Relaxed structures: Pm-3m KTaO3(110) on Fd-3m Y2Ti2O7(110)

3 cells of KTaO3(110) on 1 of Y2Ti2O7(110), with [1-11] along [1-10]; the film is strained by +3.3% and +3.3% in the plane and −2.0% along its normal. The learned potential PET-MAD placed the film on the substrate, for up to three pairs of terminations. DFT then relaxed up to 6 Å on each side of the interface, with the rest of the substrate held and the rest of the film rigid, and the same atoms of each slab alone.

The interface (21 K, 147 O, 21 Ta, 24 Ti and 24 Y atoms), relaxed in r2SCAN+rVV10:
237
Lattice="7.1271 0 0 0 10.0793 0 0 0 56" pbc="T T F"
O 2 2.576 7.083
O 5.124 2.575 7.08
Ti 3.562 3.559 7.437
Y 7.125 4.025 7.4
O 2.16 5.068 7.617
O 4.972 5.071 7.618
O 0.002 5.932 8.703
O 3.562 0.152 9.025
O 3.564 7.019 9.015
O 0 9.928 8.975
Y 1.793 1.359 9.058
Y 5.333 1.358 9.058
O 7.126 2.785 9.096
Ti 1.869 6.147 9.108
Ti 5.257 6.149 9.107
O 3.563 3.017 9.152
O 1.45 7.645 10.369
O 5.677 7.645 10.369
O 2 5.03 10.54
O 5.125 5.031 10.538
Ti 0 8.946 10.538
Y 3.565 8.757 10.558
Ti 3.565 3.728 11.012
Y 0.001 3.649 11.054
O 1.444 0.04 11.17
O 5.68 0.04 11.167
O 2.118 2.55 11.214
O 5.01 2.55 11.215
Ti 1.795 1.181 12.648
Ti 5.347 1.183 12.649
O 3.563 4.652 12.61
Y 5.402 6.449 12.615
Y 1.722 6.451 12.613
O 3.562 7.64 12.553
O 7.126 8.039 12.616
O 3.566 0.519 12.679
O 0 2.076 12.661
O 7.125 5.097 12.667
O 1.461 0 14.093
O 5.666 0 14.093
O 2.103 2.52 14.093
O 5.024 2.52 14.093
Y 0 3.78 14.414
Ti 3.564 3.78 14.414
Ti 0 8.819 14.414
Y 3.564 8.819 14.414
O 2.103 5.04 14.735
O 5.024 5.04 14.735
O 1.461 7.559 14.735
O 5.666 7.559 14.735
O 3.564 0 16.196
Y 1.782 1.26 16.196
Y 5.345 1.26 16.196
O 0 2.52 16.196
O 3.564 2.974 16.196
O 0 5.494 16.196
Ti 1.782 6.3 16.196
Ti 5.345 6.3 16.196
O 3.564 7.106 16.196
O 0 9.625 16.196
O 2.103 5.04 17.657
O 5.024 5.04 17.657
O 1.461 7.559 17.657
O 5.666 7.559 17.657
Y 0 3.78 17.978
Ti 3.564 3.78 17.978
Ti 0 8.819 17.978
Y 3.564 8.819 17.978
O 1.461 0 18.299
O 5.666 0 18.299
O 2.103 2.52 18.299
O 5.024 2.52 18.299
O 3.564 0.454 19.759
Ti 1.782 1.26 19.759
Ti 5.345 1.26 19.759
O 0 2.066 19.759
O 3.564 4.586 19.759
O 0 5.04 19.759
Y 1.782 6.3 19.759
Y 5.345 6.3 19.759
O 3.564 7.559 19.759
O 0 8.013 19.759
O 1.461 0 21.22
O 5.666 0 21.22
O 2.103 2.52 21.22
O 5.024 2.52 21.22
Y 0 3.78 21.541
Ti 3.564 3.78 21.541
Ti 0 8.819 21.541
Y 3.564 8.819 21.541
O 2.103 5.04 21.862
O 5.024 5.04 21.862
O 1.461 7.559 21.862
O 5.666 7.559 21.862
Y 1.786 1.326 23.224
O 3.538 0.036 23.3
Y 5.264 1.4 23.326
O 3.546 2.997 23.326
O 0.002 5.53 23.313
Ti 1.799 6.248 23.328
Ti 5.358 6.269 23.27
O 3.569 7.102 23.308
O 0.032 9.623 23.314
O 0 2.574 23.376
O 1.431 7.629 24.673
O 5.662 7.587 24.737
O 2.159 5.082 24.804
O 5.03 5.098 24.805
Ti 0.001 8.718 24.984
Y 3.475 8.741 25.032
O 5.634 0.018 25.28
Y 0.04 3.795 25.307
O 1.431 0.014 25.43
Ti 3.6 3.941 25.357
O 5.021 2.602 25.489
O 2.131 2.638 25.578
Ti 5.422 1.107 26.677
Ti 1.719 1.233 26.722
Y 5.362 6.377 26.729
O 3.564 0.593 26.81
O 7.117 2.008 26.857
O 0.003 5.159 26.937
O 3.595 7.679 26.854
O 7.047 8.004 26.899
O 3.672 4.743 27.05
Y 1.868 6.14 27.425
O 5.78 10.044 28.12
O 1.491 0.344 28.448
Ti 0.336 8.966 28.439
Y 3.665 9.222 28.585
O 1.803 7.872 28.747
O 4.691 7.102 29.373
O 3.785 1.551 29.526
O 1.559 4.981 29.53
K 4.191 4.222 29.747
O 6.792 8.645 30.111
K 6.56 1.063 30.742
O 3.967 9.384 30.907
Ta 5.537 7.48 30.988
O 1.784 2.655 31.109
Ta 0.898 4.374 31.136
O 6.607 5.928 31.09
Ta 3.13 1.084 31.157
K 1.909 7.583 31.159
O 6.538 3.466 32.217
O 1.707 0.118 32.26
O 4.29 1.841 32.389
O 1.939 5.202 32.416
O 4.217 6.858 32.359
O 6.575 8.491 32.588
Ta 0.761 9.296 33.725
O 6.647 1.073 33.777
Ta 5.615 2.64 33.77
K 1.97 2.654 33.848
O 4.301 4.415 33.807
Ta 3.264 5.973 33.822
K 6.722 6.04 33.821
O 1.907 7.77 33.812
K 4.313 9.375 33.766
O 1.974 0.225 35.141
O 4.334 1.898 35.141
O 6.728 3.571 35.096
O 4.332 6.894 35.147
O 1.941 5.217 35.151
O 6.682 8.6 35.225
Ta 3.152 1.032 36.539
K 6.716 1.033 36.539
O 1.964 2.711 36.539
Ta 0.777 4.391 36.539
K 4.34 4.393 36.539
O 6.716 6.071 36.539
K 1.964 7.753 36.539
Ta 5.528 7.751 36.539
O 4.34 9.431 36.539
O 1.965 0.194 37.921
O 4.341 1.874 37.916
O 6.716 3.554 37.921
O 1.965 5.234 37.916
O 4.34 6.914 37.921
O 6.717 8.594 37.916
O 6.716 1.032 39.298
K 1.964 2.713 39.298
Ta 5.528 2.711 39.298
O 4.34 4.391 39.298
Ta 3.152 6.071 39.298
K 6.716 6.073 39.298
O 1.964 7.751 39.298
Ta 0.777 9.431 39.298
K 4.34 9.432 39.298
O 1.965 0.194 40.675
O 4.34 1.874 40.68
O 6.717 3.554 40.675
O 1.965 5.234 40.68
O 4.341 6.914 40.675
O 6.716 8.594 40.68
Ta 3.152 1.032 42.057
K 6.716 1.033 42.057
O 1.964 2.711 42.057
Ta 0.777 4.391 42.057
K 4.34 4.393 42.057
O 6.716 6.071 42.057
K 1.964 7.753 42.057
Ta 5.528 7.751 42.057
O 4.34 9.431 42.057
O 1.965 0.194 43.439
O 4.341 1.874 43.434
O 6.716 3.554 43.439
O 1.965 5.234 43.434
O 4.34 6.914 43.439
O 6.717 8.594 43.434
K 1.997 2.678 44.749
K 6.748 6.038 44.749
K 4.372 9.398 44.749
O 6.692 1.074 44.802
Ta 5.637 2.623 44.826
O 4.317 4.433 44.802
Ta 3.261 5.982 44.826
O 1.941 7.793 44.802
Ta 0.886 9.342 44.826
O 4.241 1.807 46.079
O 1.866 5.167 46.079
O 6.617 8.526 46.079
O 1.68 0.057 46.388
O 6.431 3.417 46.388
O 4.056 6.777 46.388
Ta 3.249 0.978 47.411
O 1.767 2.62 47.441
Ta 0.873 4.338 47.411
O 6.518 5.98 47.441
Ta 5.625 7.697 47.411
O 4.143 9.339 47.441
K 6.592 0.88 48.06
K 4.216 4.24 48.06
K 1.841 7.6 48.06
O 3.972 1.655 48.894
O 1.597 5.014 48.894
O 6.348 8.374 48.894

The strained slab of Pm-3m KTaO3(110) alone (21 K, 63 O and 21 Ta atoms), relaxed in r2SCAN+rVV10:
105
Lattice="7.1271 0 0 0 10.0793 0 0 0 33.6" pbc="T T F"
O 3.939 1.525 7.203
O 1.563 4.885 7.203
O 6.314 8.245 7.203
K 6.491 0.914 8.03
K 4.115 4.273 8.031
K 1.74 7.633 8.031
Ta 3.104 1.093 8.713
O 1.788 2.527 8.705
Ta 0.729 4.452 8.713
O 6.54 5.886 8.706
Ta 5.48 7.812 8.713
O 4.164 9.246 8.705
O 6.428 3.279 9.659
O 4.053 6.638 9.659
O 1.677 9.998 9.659
O 4.22 1.763 10.039
O 1.844 5.123 10.039
O 6.596 8.483 10.039
O 6.723 0.966 11.296
Ta 5.468 2.817 11.261
O 4.347 4.326 11.296
Ta 3.092 6.176 11.261
O 1.972 7.686 11.297
Ta 0.716 9.536 11.261
K 1.944 2.736 11.363
K 6.696 6.095 11.363
K 4.32 9.455 11.363
O 1.984 0.19 12.59
O 6.736 3.55 12.59
O 4.36 6.909 12.59
O 4.332 1.844 12.684
O 1.956 5.204 12.684
O 6.708 8.564 12.684
Ta 3.158 1.032 14.036
K 6.721 1.033 14.036
O 1.97 2.711 14.036
Ta 0.782 4.391 14.036
K 4.346 4.393 14.036
O 6.721 6.071 14.036
K 1.97 7.753 14.036
Ta 5.533 7.751 14.036
O 4.346 9.431 14.036
O 1.97 0.194 15.418
O 4.346 1.874 15.413
O 6.721 3.554 15.418
O 1.97 5.234 15.413
O 4.346 6.914 15.418
O 6.722 8.594 15.413
O 6.721 1.032 16.795
K 1.97 2.713 16.795
Ta 5.533 2.712 16.795
O 4.346 4.391 16.795
Ta 3.158 6.071 16.795
K 6.721 6.073 16.795
O 1.97 7.751 16.795
Ta 0.782 9.431 16.795
K 4.346 9.432 16.795
O 1.97 0.194 18.172
O 4.346 1.874 18.177
O 6.722 3.554 18.172
O 1.97 5.234 18.177
O 4.346 6.914 18.172
O 6.721 8.594 18.177
Ta 3.158 1.032 19.554
K 6.721 1.033 19.554
O 1.97 2.711 19.554
Ta 0.782 4.391 19.554
K 4.346 4.393 19.554
O 6.721 6.071 19.554
K 1.97 7.753 19.554
Ta 5.533 7.751 19.554
O 4.346 9.431 19.554
O 1.97 0.194 20.936
O 4.346 1.874 20.931
O 6.721 3.554 20.936
O 1.97 5.234 20.931
O 4.346 6.914 20.936
O 6.722 8.594 20.931
K 2.002 2.678 22.247
K 6.753 6.038 22.247
K 4.378 9.398 22.247
O 6.698 1.074 22.299
Ta 5.642 2.623 22.323
O 4.322 4.434 22.299
Ta 3.267 5.982 22.323
O 1.946 7.793 22.299
Ta 0.891 9.342 22.323
O 4.247 1.807 23.576
O 1.871 5.167 23.576
O 6.622 8.527 23.576
O 1.685 0.057 23.886
O 6.436 3.417 23.886
O 4.061 6.777 23.886
Ta 3.254 0.978 24.908
O 1.772 2.62 24.938
Ta 0.879 4.338 24.908
O 6.524 5.98 24.938
Ta 5.63 7.697 24.908
O 4.148 9.34 24.938
K 6.597 0.88 25.557
K 4.221 4.24 25.557
K 1.846 7.6 25.557
O 3.978 1.655 26.392
O 1.602 5.015 26.392
O 6.353 8.374 26.392
